Relaxed structures from a DFT study of gaseous B(OH2); name: aquaboron

They can include metastable forms and fragments. An ion may have rearranged or come apart. Learned potentials proposed many of the starting structures.

The neutral form of B(OH2) (1 B, 2 H and 1 O atoms, doublet), relaxed in ωB97X-D3(BJ):
4
pbc="F F F"
B 0.399 -0.382 1.443
O -0.228 -0.034 -0.165
H 0.208 -0.482 -0.902
H -0.379 0.897 -0.375

The cation of B(OH2) (1 B, 2 H and 1 O atoms, charge +1, singlet), relaxed in ωB97X-D3(BJ):
4
pbc="F F F"
B 0.318 -0.378 1.305
O -0.024 0.028 -0.098
H 0.157 -0.536 -0.884
H -0.451 0.886 -0.323

The anion of B(OH2) (1 B, 2 H and 1 O atoms, charge -1, singlet), relaxed in ωB97X-D3(BJ):
4
pbc="F F F"
B 0.297 -1.951 1.121
O 0.132 -0.859 0.562
H -0.164 1.091 -0.641
H -0.264 1.72 -1.043
